Relaxed structures from a DFT study of the etch step (*O)Si(OH)3 + H2O(g) → *OH + Si(OH)4(g) (H2O breaking the last Si-O back bond; once the site has reacted with 2 H2O) on amorphous SiO2 with 4.1 OH per nm²

They can include metastable forms, forms that only their symmetry keeps from distorting, and reference structures, such as a clean host or a free molecule. Many lattices were held, and may come from another functional. Learned potentials proposed many of the starting structures, and made any amorphous part.

A slab (18 H, 63 O and 29 Si atoms), relaxed in r2SCAN+rVV10 with the first 34 atoms held:
110
Lattice="12.0481 0 0 -0.1842 12.0409 0 0 0 25" pbc="T T F"
H 6.495 8.504 6
H 1.397 2.37 6.221
H 5.891 4.253 6.189
H 11.44 11.547 6.235
O 0.269 11.591 6.618
O 0.771 2.226 6.933
O 8.161 3.645 7.092
H 10.633 4.226 7.212
Si 6.606 3.958 7.436
Si 6.571 8.685 7.449
Si 0.771 0.764 7.654
O 7.192 10.182 7.744
H 2.94 4.14 7.884
Si 9.444 3.98 8.027
O 5.941 2.668 8.148
O 7.549 7.546 8.092
O 5.076 8.57 8.086
O 2.237 0.405 8.21
O 6.488 5.182 8.481
O 9.145 0.083 8.704
O 11.695 0.874 8.784
O 9.067 5.368 8.81
O 3.884 10.753 8.875
O 9.703 2.679 8.951
Si 7.654 6.183 8.968
Si 7.948 10.878 9.001
Si 3.326 0.06 9.347
Si 10.2 1.178 9.301
Si 4.285 9.267 9.312
O 8.806 9.659 9.647
O 2.968 8.441 9.835
O 6.863 11.426 10.101
O 5.329 9.28 10.562
O 2.308 11.819 10.685
Si 2.955 4.25 9.356
O 2.964 5.852 9.506
O 4.48 1.149 9.654
Si 5.361 2.511 9.652
O 4.329 3.702 10.009
O 1.724 3.547 10.188
O 7.354 6.474 10.535
O 6.652 2.669 10.601
Si 2.861 7.02 10.583
O 10.257 1.012 10.901
Si 9.284 9.544 11.195
O 1.449 6.804 11.35
O 10.851 9.836 11.379
O 4.156 7.043 11.578
Si 1.266 3.226 11.725
Si 7.161 11.56 11.717
O 11.711 3.03 11.801
O 8.987 8.072 11.787
O 9.058 3.119 11.896
Si 4.972 8.426 11.912
Si 7.507 2.585 11.983
Si 7.681 7.151 11.956
O 8.442 10.627 12.038
Si 2.034 0.247 12.149
Si 10.361 2.154 12.053
O 7.694 0.996 12.204
O 2.011 1.875 12.272
O 0.353 11.744 12.301
O 6.401 7.995 12.518
O 1.677 4.517 12.65
Si 11.647 10.372 12.676
Si 1.229 6.073 12.779
O 6.02 11.083 12.775
O 3.995 9.244 12.894
O 4.739 2.118 13.09
O 7.924 6.052 13.123
O 0.631 9.189 13.079
O 6.81 3.367 13.173
H 3.802 1.982 13.269
H 6.13 5.489 13.323
O 11.753 6.155 13.345
O 2.775 11.602 13.293
O 10.411 1.422 13.488
O 5.284 5.068 13.586
O 2.076 7.018 13.827
O 10.664 10.797 13.888
Si 3.447 10.301 13.993
Si 5.354 3.293 14.073
H 4.681 5.647 14.073
Si 1.333 8.406 14.319
Si 6.164 11.087 14.415
Si 10.687 0.248 14.573
Si 8.3 6.275 14.714
Si 11.254 6.631 14.833
O 9.713 7.08 14.788
O 3.883 3.644 14.866
O 2.395 9.461 14.929
O 7.166 9.882 14.895
O 4.664 10.771 14.938
O 6.958 0.384 15.072
H 8.057 10.165 15.145
H 6.525 1.268 15.206
H 7.026 8.049 15.228
O 0.039 0.659 15.298
O 0.151 7.88 15.312
O 8.425 4.812 15.409
O 7.11 7.095 15.422
H 8.582 0.361 15.457
O 6.159 2.866 15.49
H 7.052 3.246 15.505
O 9.511 0.113 15.662
H 3.974 3.523 15.814
H 9.297 4.622 15.782
O 11.289 5.378 15.877
H 0.04 4.851 15.96
H 0.227 0.244 16.143

A slab (18 H, 63 O and 29 Si atoms), relaxed in r2SCAN+rVV10 with the first 34 atoms held:
110
Lattice="12.0481 0 0 -0.1842 12.0409 0 0 0 25" pbc="T T F"
H 6.495 8.504 6
H 1.397 2.37 6.221
H 5.891 4.253 6.189
H 11.44 11.547 6.235
O 0.269 11.591 6.618
O 0.771 2.226 6.933
O 8.161 3.645 7.092
H 10.633 4.226 7.212
Si 6.606 3.958 7.436
Si 6.571 8.685 7.449
Si 0.771 0.764 7.654
O 7.192 10.182 7.744
H 2.94 4.14 7.884
Si 9.444 3.98 8.027
O 5.941 2.668 8.148
O 7.549 7.546 8.092
O 5.076 8.57 8.086
O 2.237 0.405 8.21
O 6.488 5.182 8.481
O 9.145 0.083 8.704
O 11.695 0.874 8.784
O 9.067 5.368 8.81
O 3.884 10.753 8.875
O 9.703 2.679 8.951
Si 7.654 6.183 8.968
Si 7.948 10.878 9.001
Si 3.326 0.06 9.347
Si 10.2 1.178 9.301
Si 4.285 9.267 9.312
O 8.806 9.659 9.647
O 2.968 8.441 9.835
O 6.863 11.426 10.101
O 5.329 9.28 10.562
O 2.308 11.819 10.685
Si 2.956 4.25 9.356
O 2.968 5.852 9.506
O 4.48 1.149 9.653
Si 5.361 2.511 9.653
O 4.329 3.702 10.01
O 1.723 3.549 10.187
O 7.353 6.473 10.535
O 6.651 2.669 10.602
Si 2.862 7.019 10.583
O 10.257 1.012 10.901
Si 9.283 9.542 11.195
O 1.45 6.803 11.35
O 10.849 9.833 11.379
O 4.157 7.045 11.579
Si 1.264 3.227 11.723
Si 7.16 11.559 11.717
O 11.71 3.032 11.8
O 8.987 8.069 11.786
O 9.057 3.119 11.896
Si 4.972 8.427 11.913
Si 7.506 2.584 11.983
Si 7.68 7.15 11.956
O 8.44 10.624 12.04
Si 2.03 0.247 12.147
Si 10.361 2.155 12.053
O 7.694 0.995 12.204
O 2.008 1.875 12.271
O 0.35 11.742 12.294
O 6.402 7.996 12.518
O 1.679 4.516 12.65
Si 11.648 10.369 12.674
Si 1.23 6.072 12.779
O 6.018 11.084 12.775
O 3.995 9.247 12.895
O 4.732 2.127 13.088
O 7.923 6.051 13.124
O 0.634 9.187 13.075
O 6.811 3.366 13.174
H 3.793 1.997 13.265
H 6.136 5.487 13.321
O 11.753 6.154 13.344
O 2.768 11.603 13.293
O 10.41 1.423 13.487
O 5.287 5.07 13.584
O 2.077 7.017 13.827
O 10.668 10.794 13.889
Si 3.444 10.304 13.992
Si 5.354 3.295 14.074
H 4.689 5.65 14.075
Si 1.333 8.405 14.317
Si 6.16 11.088 14.416
Si 10.699 0.248 14.569
Si 8.299 6.273 14.715
Si 11.255 6.629 14.832
O 9.713 7.077 14.789
O 3.887 3.655 14.872
O 2.393 9.462 14.928
O 7.151 9.874 14.896
O 4.657 10.78 14.939
O 6.965 0.379 15.072
H 8.047 10.15 15.136
H 6.534 1.265 15.206
H 7.023 8.046 15.228
O 0.064 0.666 15.266
O 0.151 7.88 15.309
O 8.423 4.811 15.412
O 7.109 7.092 15.423
H 8.601 0.359 15.464
O 6.159 2.858 15.489
H 7.051 3.241 15.507
O 9.531 0.119 15.668
H 3.976 3.521 15.819
H 9.298 4.614 15.775
O 11.292 5.377 15.877
H 0.041 4.846 15.957
H 0.333 0.186 16.053

A slab (18 H, 63 O and 29 Si atoms), relaxed in r2SCAN+rVV10 with the first 34 atoms held:
110
Lattice="12.0481 0 0 -0.1842 12.0409 0 0 0 25" pbc="T T F"
H 6.495 8.504 6
H 1.397 2.37 6.221
H 5.891 4.253 6.189
H 11.44 11.547 6.235
O 0.269 11.591 6.618
O 0.771 2.226 6.933
O 8.161 3.645 7.092
H 10.633 4.226 7.212
Si 6.606 3.958 7.436
Si 6.571 8.685 7.449
Si 0.771 0.764 7.654
O 7.192 10.182 7.744
H 2.94 4.14 7.884
Si 9.444 3.98 8.027
O 5.941 2.668 8.148
O 7.549 7.546 8.092
O 5.076 8.57 8.086
O 2.237 0.405 8.21
O 6.488 5.182 8.481
O 9.145 0.083 8.704
O 11.695 0.874 8.784
O 9.067 5.368 8.81
O 3.884 10.753 8.875
O 9.703 2.679 8.951
Si 7.654 6.183 8.968
Si 7.948 10.878 9.001
Si 3.326 0.06 9.347
Si 10.2 1.178 9.301
Si 4.285 9.267 9.312
O 8.806 9.659 9.647
O 2.968 8.441 9.835
O 6.863 11.426 10.101
O 5.329 9.28 10.562
O 2.308 11.819 10.685
Si 2.954 4.26 9.351
O 2.99 5.858 9.493
Si 5.349 2.515 9.641
O 4.483 1.148 9.662
O 4.323 3.7 10.01
O 1.728 3.55 10.179
O 7.365 6.469 10.534
O 6.607 2.679 10.64
Si 2.866 7.018 10.58
O 10.255 1.015 10.902
Si 9.279 9.55 11.196
O 1.438 6.783 11.306
O 10.832 9.918 11.365
O 4.16 7.028 11.585
Si 1.29 3.227 11.721
Si 7.141 11.543 11.72
O 11.738 3.009 11.786
O 9.015 8.072 11.762
O 9.064 3.122 11.9
Si 4.993 8.412 11.917
Si 10.379 2.16 12.048
Si 7.528 2.565 11.967
Si 7.714 7.136 11.964
O 8.4 10.597 12.052
Si 2.055 0.26 12.155
O 7.717 0.985 12.186
O 2.077 1.895 12.277
O 0.364 11.789 12.334
O 6.431 7.994 12.505
O 1.678 4.52 12.642
Si 1.186 6.073 12.743
Si 11.637 10.412 12.673
O 5.96 11.141 12.762
O 3.993 9.229 12.881
O 0.602 9.211 13.046
H 5.99 3.813 13.132
O 8.068 6.063 13.099
O 6.809 3.279 13.223
O 11.709 6.14 13.283
O 2.802 11.608 13.289
O 10.413 1.454 13.49
H 4.324 5.558 13.491
O 4.551 4.643 13.695
O 2.029 7.028 13.779
O 10.648 10.823 13.887
Si 3.422 10.265 13.987
H 3.563 2.014 14.294
Si 1.264 8.397 14.292
Si 6.081 11.203 14.416
Si 10.599 0.257 14.563
H 7.658 4.09 14.606
Si 8.241 6.199 14.724
H 5.906 1.319 14.943
O 4.239 2.371 14.882
Si 11.353 6.44 14.873
O 2.34 9.447 14.898
O 7.215 10.175 14.95
O 4.624 10.733 14.944
O 6.617 0.65 14.962
O 9.776 6.613 15.051
Si 4.215 3.986 15.166
H 7.297 8.221 15.231
H 8.051 10.617 15.202
O 7.85 4.734 15.319
O 0.074 7.858 15.253
H 8.508 0.679 15.395
O 11.901 0.665 15.439
O 7.231 7.264 15.38
O 9.264 0.072 15.468
O 2.749 4.497 15.707
H 0.725 4.887 15.673
O 11.874 5.226 15.798
H 6.215 4.541 16.088
H 12.037 0.223 16.28
O 5.288 4.321 16.308
H 2.804 4.83 16.61

A slab (18 H, 63 O and 29 Si atoms), relaxed in r2SCAN+rVV10 with the first 34 atoms held:
110
Lattice="12.0481 0 0 -0.1842 12.0409 0 0 0 25" pbc="T T F"
H 6.495 8.504 6
H 1.397 2.37 6.221
H 5.891 4.253 6.189
H 11.44 11.547 6.235
O 0.269 11.591 6.618
O 0.771 2.226 6.933
O 8.161 3.645 7.092
H 10.633 4.226 7.212
Si 6.606 3.958 7.436
Si 6.571 8.685 7.449
Si 0.771 0.764 7.654
O 7.192 10.182 7.744
H 2.94 4.14 7.884
Si 9.444 3.98 8.027
O 5.941 2.668 8.148
O 7.549 7.546 8.092
O 5.076 8.57 8.086
O 2.237 0.405 8.21
O 6.488 5.182 8.481
O 9.145 0.083 8.704
O 11.695 0.874 8.784
O 9.067 5.368 8.81
O 3.884 10.753 8.875
O 9.703 2.679 8.951
Si 7.654 6.183 8.968
Si 7.948 10.878 9.001
Si 3.326 0.06 9.347
Si 10.2 1.178 9.301
Si 4.285 9.267 9.312
O 8.806 9.659 9.647
O 2.968 8.441 9.835
O 6.863 11.426 10.101
O 5.329 9.28 10.562
O 2.308 11.819 10.685
Si 2.961 4.26 9.36
O 2.971 5.859 9.508
Si 5.356 2.51 9.641
O 4.48 1.148 9.661
O 4.33 3.697 10.015
O 1.734 3.561 10.203
O 7.367 6.457 10.539
O 6.655 2.652 10.581
Si 2.875 7.022 10.596
O 10.26 1.004 10.901
Si 9.283 9.539 11.195
O 1.469 6.792 11.373
O 10.848 9.862 11.378
O 4.175 7.047 11.574
Si 1.282 3.234 11.737
Si 7.165 11.565 11.716
O 11.735 3 11.804
O 9.004 8.063 11.765
Si 7.546 2.59 11.931
O 9.086 3.131 11.869
Si 5.003 8.412 11.918
Si 10.376 2.146 12.05
Si 7.699 7.128 11.965
O 8.432 10.619 12.041
Si 2.047 0.251 12.151
O 7.721 1.009 12.189
O 2.06 1.888 12.282
O 0.354 11.777 12.308
O 6.443 8.016 12.507
O 1.661 4.511 12.688
Si 11.652 10.395 12.67
Si 1.243 6.078 12.811
O 6.01 11.151 12.783
O 4.044 9.235 12.924
O 6.816 3.402 13.089
O 8.019 6.076 13.141
O 0.646 9.222 13.076
H 3.696 2.137 13.298
O 2.779 11.584 13.281
O 11.771 6.168 13.392
O 10.39 1.43 13.492
O 4.641 2.031 13.465
O 4.572 4.672 13.813
O 2.08 7.049 13.845
O 10.673 10.804 13.89
Si 5.449 3.35 13.967
Si 3.472 10.306 13.994
Si 1.329 8.437 14.323
Si 6.148 11.195 14.425
H 4.543 5.379 14.516
Si 10.651 0.245 14.568
Si 8.28 6.365 14.719
Si 11.277 6.647 14.884
O 9.735 7.077 14.863
O 2.419 9.466 14.932
O 7.223 10.059 14.914
O 4.668 10.804 14.951
O 6.883 0.531 15.064
H 3.942 7.229 15.063
H 7.188 8.302 15.151
H 8.077 10.421 15.207
O 12.015 0.682 15.341
H 6.389 1.361 15.26
O 0.157 7.925 15.327
H 8.544 0.478 15.434
O 7.158 7.342 15.362
O 5.95 3.021 15.503
O 8.234 4.946 15.523
O 9.416 0.056 15.591
O 4.488 6.609 15.56
H 5.395 6.975 15.566
H 6.706 3.569 15.771
H 9.058 4.708 15.965
O 11.346 5.421 15.953
H 0.195 0.206 16.142
H 0.136 4.992 16.143

A slab (18 H, 63 O and 29 Si atoms), relaxed in r2SCAN+rVV10 with the first 34 atoms held:
110
Lattice="12.0481 0 0 -0.1842 12.0409 0 0 0 25" pbc="T T F"
H 6.495 8.504 6
H 1.397 2.37 6.221
H 5.891 4.253 6.189
H 11.44 11.547 6.235
O 0.269 11.591 6.618
O 0.771 2.226 6.933
O 8.161 3.645 7.092
H 10.633 4.226 7.212
Si 6.606 3.958 7.436
Si 6.571 8.685 7.449
Si 0.771 0.764 7.654
O 7.192 10.182 7.744
H 2.94 4.14 7.884
Si 9.444 3.98 8.027
O 5.941 2.668 8.148
O 7.549 7.546 8.092
O 5.076 8.57 8.086
O 2.237 0.405 8.21
O 6.488 5.182 8.481
O 9.145 0.083 8.704
O 11.695 0.874 8.784
O 9.067 5.368 8.81
O 3.884 10.753 8.875
O 9.703 2.679 8.951
Si 7.654 6.183 8.968
Si 7.948 10.878 9.001
Si 3.326 0.06 9.347
Si 10.2 1.178 9.301
Si 4.285 9.267 9.312
O 8.806 9.659 9.647
O 2.968 8.441 9.835
O 6.863 11.426 10.101
O 5.329 9.28 10.562
O 2.308 11.819 10.685
Si 2.968 4.259 9.351
O 2.978 5.858 9.504
Si 5.357 2.51 9.641
O 4.473 1.156 9.657
O 4.339 3.71 10.02
O 1.742 3.553 10.178
O 7.353 6.448 10.54
O 6.648 2.66 10.585
Si 2.858 7.023 10.584
O 10.268 1.016 10.901
Si 9.268 9.539 11.204
O 1.442 6.794 11.339
O 10.821 9.875 11.429
O 4.162 7.027 11.58
O 11.726 3.058 11.748
Si 1.275 3.24 11.708
Si 7.147 11.558 11.723
O 9.084 3.144 11.838
O 8.993 8.054 11.755
Si 7.559 2.579 11.92
Si 4.992 8.419 11.918
Si 10.387 2.179 12.029
Si 7.696 7.119 11.969
O 8.401 10.602 12.043
Si 2.028 0.244 12.151
O 7.725 1.004 12.179
O 2.026 1.889 12.27
O 0.337 11.779 12.299
O 6.42 7.989 12.505
O 1.691 4.521 12.65
Si 11.595 10.438 12.729
H 4.681 5.355 12.8
Si 1.212 6.08 12.78
O 5.981 11.15 12.773
O 4.008 9.237 12.893
O 6.846 3.4 13.09
O 8.009 6.06 13.136
H 3.592 2.295 13.23
O 0.57 9.251 13.157
O 4.554 2.251 13.305
O 2.752 11.579 13.289
O 11.745 6.14 13.358
O 10.441 1.513 13.48
O 4.747 4.953 13.679
O 2.055 7.046 13.802
Si 5.435 3.481 13.87
O 10.623 10.921 13.924
Si 3.45 10.294 13.992
Si 1.297 8.413 14.339
Si 6.151 11.145 14.428
Si 10.699 0.372 14.614
Si 8.25 6.341 14.73
H 4.429 6.289 14.924
Si 11.269 6.569 14.88
O 9.729 6.987 14.883
O 2.422 9.417 14.935
O 7.277 10.133 14.927
O 4.643 10.791 14.943
O 6.854 0.52 15.025
H 7.232 9.158 14.977
H 6.282 1.278 15.216
O 0.095 0.754 15.275
O 7.22 7.427 15.316
O 0.158 7.836 15.344
H 6.247 7.235 15.432
O 5.703 3.238 15.454
O 8.102 4.932 15.542
H 4.028 7.666 15.528
H 8.634 0.357 15.557
O 4.67 6.95 15.599
H 8.897 4.398 15.652
O 9.583 0.421 15.76
H 6.439 3.767 15.805
O 11.369 5.299 15.885
H 0.152 4.84 16.024
H 0.239 0.449 16.174

A slab (18 H, 63 O and 29 Si atoms), relaxed in r2SCAN+rVV10 with the first 34 atoms held:
110
Lattice="12.0481 0 0 -0.1842 12.0409 0 0 0 25" pbc="T T F"
H 6.495 8.504 6
H 1.397 2.37 6.221
H 5.891 4.253 6.189
H 11.44 11.547 6.235
O 0.269 11.591 6.618
O 0.771 2.226 6.933
O 8.161 3.645 7.092
H 10.633 4.226 7.212
Si 6.606 3.958 7.436
Si 6.571 8.685 7.449
Si 0.771 0.764 7.654
O 7.192 10.182 7.744
H 2.94 4.14 7.884
Si 9.444 3.98 8.027
O 5.941 2.668 8.148
O 7.549 7.546 8.092
O 5.076 8.57 8.086
O 2.237 0.405 8.21
O 6.488 5.182 8.481
O 9.145 0.083 8.704
O 11.695 0.874 8.784
O 9.067 5.368 8.81
O 3.884 10.753 8.875
O 9.703 2.679 8.951
Si 7.654 6.183 8.968
Si 7.948 10.878 9.001
Si 3.326 0.06 9.347
Si 10.2 1.178 9.301
Si 4.285 9.267 9.312
O 8.806 9.659 9.647
O 2.968 8.441 9.835
O 6.863 11.426 10.101
O 5.329 9.28 10.562
O 2.308 11.819 10.685
Si 2.963 4.259 9.359
O 2.985 5.859 9.511
Si 5.357 2.507 9.64
O 4.483 1.145 9.656
O 4.333 3.695 10.014
O 1.73 3.572 10.192
O 7.344 6.453 10.535
O 6.66 2.64 10.575
Si 2.867 7.023 10.591
O 10.243 1.029 10.904
Si 9.27 9.533 11.2
O 1.452 6.811 11.353
O 10.825 9.853 11.409
O 4.16 7.05 11.59
Si 1.272 3.246 11.728
Si 7.153 11.56 11.72
O 11.713 3.054 11.768
O 8.979 8.054 11.773
Si 7.515 2.579 11.948
O 9.047 3.138 11.898
Si 4.981 8.424 11.919
Si 10.369 2.181 12.047
Si 7.694 7.099 11.962
O 8.412 10.603 12.047
Si 2.018 0.27 12.137
O 7.691 0.999 12.217
O 2.026 1.895 12.26
O 0.332 11.777 12.266
O 6.43 7.997 12.517
O 1.658 4.535 12.666
Si 11.617 10.424 12.695
Si 1.221 6.092 12.789
O 6.002 11.09 12.763
O 4.037 9.244 12.937
O 6.703 3.362 13.082
O 8.002 6.029 13.12
O 0.601 9.241 13.108
O 2.743 11.601 13.283
O 11.751 6.182 13.367
O 10.43 1.482 13.487
O 4.925 1.568 13.685
O 2.059 7.066 13.824
H 4.003 1.382 13.882
H 6.981 9.068 13.888
O 10.66 10.891 13.91
Si 3.438 10.321 14.003
Si 5.552 2.988 14.173
O 4.391 4.071 14.278
Si 1.302 8.445 14.334
Si 6.152 10.992 14.407
Si 10.797 0.35 14.597
Si 8.338 6.17 14.705
O 6.986 9.613 14.694
H 4.443 4.933 14.773
H 3.915 6.915 14.782
Si 11.278 6.622 14.877
O 9.722 7.006 14.862
O 2.391 9.476 14.936
O 4.622 10.859 14.947
O 0.235 0.746 15.147
O 7.15 0.098 15.186
O 8.469 4.677 15.341
O 0.142 7.903 15.336
H 6.785 0.997 15.364
O 4.409 6.405 15.437
H 5.33 6.726 15.437
O 7.156 6.969 15.482
H 7.199 7.944 15.507
O 6.365 2.673 15.57
H 8.826 0.157 15.652
H 7.129 3.26 15.708
O 9.768 0.359 15.825
H 9.317 4.492 15.768
O 11.38 5.373 15.914
H 0.449 0.437 16.031
H 0.18 4.97 16.115

A slab (18 H, 63 O and 29 Si atoms), relaxed in r2SCAN+rVV10 with the first 34 atoms held:
110
Lattice="12.0481 0 0 -0.1842 12.0409 0 0 0 25" pbc="T T F"
H 6.495 8.504 6
H 1.397 2.37 6.221
H 5.891 4.253 6.189
H 11.44 11.547 6.235
O 0.269 11.591 6.618
O 0.771 2.226 6.933
O 8.161 3.645 7.092
H 10.633 4.226 7.212
Si 6.606 3.958 7.436
Si 6.571 8.685 7.449
Si 0.771 0.764 7.654
O 7.192 10.182 7.744
H 2.94 4.14 7.884
Si 9.444 3.98 8.027
O 5.941 2.668 8.148
O 7.549 7.546 8.092
O 5.076 8.57 8.086
O 2.237 0.405 8.21
O 6.488 5.182 8.481
O 9.145 0.083 8.704
O 11.695 0.874 8.784
O 9.067 5.368 8.81
O 3.884 10.753 8.875
O 9.703 2.679 8.951
Si 7.654 6.183 8.968
Si 7.948 10.878 9.001
Si 3.326 0.06 9.347
Si 10.2 1.178 9.301
Si 4.285 9.267 9.312
O 8.806 9.659 9.647
O 2.968 8.441 9.835
O 6.863 11.426 10.101
O 5.329 9.28 10.562
O 2.308 11.819 10.685
Si 2.943 4.256 9.356
O 2.96 5.855 9.487
Si 5.347 2.516 9.634
O 4.482 1.147 9.664
O 4.311 3.693 10.018
O 1.714 3.558 10.196
O 7.366 6.472 10.525
O 6.646 2.674 10.572
Si 2.863 7.017 10.577
O 10.225 1.028 10.905
Si 9.289 9.561 11.197
O 1.447 6.789 11.332
O 10.851 9.872 11.393
O 4.165 7.021 11.554
Si 1.264 3.231 11.734
Si 7.154 11.555 11.722
O 11.711 3.013 11.806
O 8.977 8.1 11.79
O 9.021 3.119 11.929
Si 4.993 8.389 11.911
Si 7.475 2.595 11.957
Si 7.708 7.114 11.957
O 8.469 10.674 12.034
Si 10.345 2.161 12.065
Si 2.063 0.252 12.162
O 7.589 1.014 12.232
O 2.07 1.898 12.281
O 0.367 11.781 12.301
O 6.416 7.932 12.518
O 1.663 4.52 12.67
Si 11.653 10.411 12.688
Si 1.205 6.089 12.773
O 6.046 11.021 12.784
O 4.023 9.213 12.9
O 8.104 5.989 13.037
O 6.636 3.405 13.06
O 0.628 9.223 13.084
O 11.722 6.187 13.313
O 2.816 11.581 13.272
O 10.376 1.446 13.499
H 3.657 2.309 13.541
O 2.047 7.033 13.815
O 10.683 10.859 13.909
O 4.463 2.147 14.046
Si 3.467 10.276 13.993
Si 5.588 3.273 14.295
Si 1.315 8.42 14.322
Si 6.21 10.922 14.423
Si 10.804 0.313 14.594
O 4.875 4.705 14.596
Si 8.372 6.068 14.636
H 5.435 5.471 14.804
O 7.093 9.609 14.847
Si 11.284 6.591 14.853
O 9.711 6.956 14.896
O 2.401 9.454 14.922
H 8.045 9.752 14.917
O 4.691 10.725 14.944
O 7.14 0.138 15.106
O 0.263 0.606 15.134
H 2.789 4.611 15.215
O 8.582 4.569 15.249
H 6.885 7.643 15.19
H 6.75 1.031 15.257
O 0.125 7.894 15.301
O 7.06 6.699 15.357
H 8.803 0.276 15.607
O 6.442 2.687 15.568
H 9.466 4.412 15.613
H 0.411 1.372 15.692
H 7.279 3.171 15.689
O 9.758 0.322 15.813
O 2.053 4.357 15.795
O 11.487 5.311 15.825
H 0.348 4.94 15.854
H 2.461 4.285 16.665

A slab (14 H, 59 O and 28 Si atoms), relaxed in r2SCAN+rVV10 with the first 34 atoms held:
101
Lattice="12.0481 0 0 -0.1842 12.0409 0 0 0 25" pbc="T T F"
H 6.495 8.504 6
H 1.397 2.37 6.221
H 5.891 4.253 6.189
H 11.44 11.547 6.235
O 0.269 11.591 6.618
O 0.771 2.226 6.933
O 8.161 3.645 7.092
H 10.633 4.226 7.212
Si 6.606 3.958 7.436
Si 6.571 8.685 7.449
Si 0.771 0.764 7.654
O 7.192 10.182 7.744
H 2.94 4.14 7.884
Si 9.444 3.98 8.027
O 5.941 2.668 8.148
O 7.549 7.546 8.092
O 5.076 8.57 8.086
O 2.237 0.405 8.21
O 6.488 5.182 8.481
O 9.145 0.083 8.704
O 11.695 0.874 8.784
O 9.067 5.368 8.81
O 3.884 10.753 8.875
O 9.703 2.679 8.951
Si 7.654 6.183 8.968
Si 7.948 10.878 9.001
Si 3.326 0.06 9.347
Si 10.2 1.178 9.301
Si 4.285 9.267 9.312
O 8.806 9.659 9.647
O 2.968 8.441 9.835
O 6.863 11.426 10.101
O 5.329 9.28 10.562
O 2.308 11.819 10.685
Si 2.941 4.269 9.352
O 2.969 5.867 9.497
Si 5.345 2.521 9.649
O 4.485 1.149 9.66
O 4.311 3.704 10.001
O 1.707 3.582 10.189
O 7.346 6.467 10.528
Si 2.868 7.023 10.593
O 6.58 2.681 10.687
O 10.26 1.037 10.904
Si 9.286 9.524 11.192
O 1.454 6.794 11.354
O 10.839 9.89 11.368
O 4.171 7.04 11.574
Si 1.279 3.246 11.732
Si 7.157 11.521 11.709
O 11.72 3.047 11.812
O 9.02 8.04 11.75
O 9.045 3.139 11.917
Si 7.692 7.137 11.948
Si 4.991 8.415 11.921
Si 7.526 2.54 11.996
Si 10.371 2.179 12.054
O 8.399 10.559 12.058
Si 2.055 0.276 12.151
O 7.757 0.958 12.153
O 2.049 1.902 12.247
O 0.364 11.787 12.321
O 6.443 8.028 12.5
O 1.687 4.525 12.672
Si 11.654 10.406 12.663
Si 1.219 6.081 12.793
O 5.972 11.15 12.756
O 4.015 9.243 12.9
O 0.631 9.216 13.046
O 7.998 6.046 13.089
O 6.756 3.065 13.324
O 2.801 11.614 13.275
O 11.742 6.141 13.36
O 10.394 1.449 13.49
O 2.046 7.042 13.833
H 7.204 3.69 13.924
O 10.667 10.813 13.881
Si 3.442 10.299 13.985
Si 1.301 8.43 14.305
H 6.539 1.456 14.376
Si 6.105 11.22 14.401
Si 10.614 0.248 14.553
Si 8.232 6.283 14.684
O 6.728 0.663 14.913
Si 11.291 6.578 14.883
O 9.72 6.885 14.916
O 2.367 9.486 14.912
O 4.641 10.795 14.94
O 7.183 10.157 14.989
O 8.054 4.755 15.237
H 8.055 10.548 15.193
O 0.1 7.926 15.28
H 7.174 8.209 15.254
H 8.495 0.569 15.351
O 11.923 0.681 15.413
O 7.16 7.246 15.391
O 9.307 0.046 15.493
O 11.535 5.388 15.954
H 0.376 5.077 16.136
H 0.082 0.169 16.198
H 8.136 4.592 16.179

A slab (14 H, 59 O and 28 Si atoms), relaxed in r2SCAN+rVV10 with the first 34 atoms held:
101
Lattice="12.0481 0 0 -0.1842 12.0409 0 0 0 25" pbc="T T F"
H 6.495 8.504 6
H 1.397 2.37 6.221
H 5.891 4.253 6.189
H 11.44 11.547 6.236
O 0.269 11.59 6.618
O 0.771 2.226 6.933
O 8.161 3.645 7.092
H 10.634 4.226 7.212
Si 6.606 3.958 7.436
Si 6.571 8.685 7.449
Si 0.771 0.764 7.654
O 7.192 10.182 7.744
H 2.94 4.14 7.884
Si 9.444 3.98 8.027
O 5.941 2.668 8.148
O 7.549 7.546 8.092
O 5.076 8.57 8.086
O 2.237 0.405 8.21
O 6.488 5.182 8.481
O 9.145 0.083 8.704
O 11.695 0.874 8.784
O 9.067 5.368 8.81
O 3.884 10.753 8.875
O 9.703 2.679 8.951
Si 7.654 6.183 8.968
Si 7.948 10.878 9
Si 3.326 0.06 9.346
Si 10.2 1.178 9.301
Si 4.285 9.267 9.312
O 8.806 9.659 9.647
O 2.968 8.441 9.835
O 6.863 11.426 10.101
O 5.329 9.28 10.562
O 2.308 11.819 10.685
Si 2.942 4.27 9.352
O 2.973 5.868 9.498
Si 5.345 2.52 9.649
O 4.485 1.148 9.661
O 4.31 3.702 10.002
O 1.707 3.585 10.188
O 7.348 6.467 10.528
Si 2.87 7.023 10.593
O 6.579 2.679 10.687
O 10.261 1.039 10.905
Si 9.284 9.523 11.192
O 1.455 6.797 11.352
O 10.837 9.89 11.367
O 4.17 7.041 11.577
Si 1.278 3.249 11.731
Si 7.157 11.522 11.709
O 11.718 3.053 11.81
O 9.02 8.04 11.752
O 9.044 3.141 11.917
Si 7.693 7.136 11.95
Si 4.992 8.415 11.923
Si 7.526 2.54 11.995
Si 2.052 0.277 12.149
Si 10.371 2.182 12.054
O 8.397 10.557 12.058
O 7.761 0.958 12.152
O 2.046 1.903 12.244
O 0.361 11.788 12.317
O 6.444 8.026 12.501
O 1.687 4.526 12.673
Si 11.652 10.407 12.66
Si 1.217 6.083 12.79
O 5.971 11.154 12.757
O 4.019 9.245 12.904
O 0.631 9.219 13.044
O 8.003 6.046 13.091
O 6.753 3.064 13.321
O 2.796 11.615 13.275
O 11.739 6.144 13.353
O 10.399 1.457 13.492
O 2.043 7.043 13.832
H 7.201 3.686 13.926
O 10.666 10.814 13.88
Si 3.441 10.302 13.985
Si 1.298 8.431 14.303
H 6.542 1.464 14.371
Si 6.102 11.228 14.402
Si 10.622 0.253 14.551
Si 8.232 6.271 14.688
O 6.729 0.671 14.909
Si 11.297 6.57 14.882
O 9.723 6.859 14.935
O 2.365 9.487 14.912
O 4.636 10.806 14.942
O 7.178 10.166 14.995
O 8.04 4.74 15.231
H 8.052 10.554 15.194
H 8.503 0.578 15.343
O 0.095 7.928 15.276
H 7.176 8.198 15.257
O 11.943 0.676 15.398
O 7.16 7.235 15.396
O 9.317 0.063 15.497
O 11.568 5.378 15.946
H 0.172 0.102 16.115
H 0.413 5.056 16.084
H 8.112 4.566 16.172
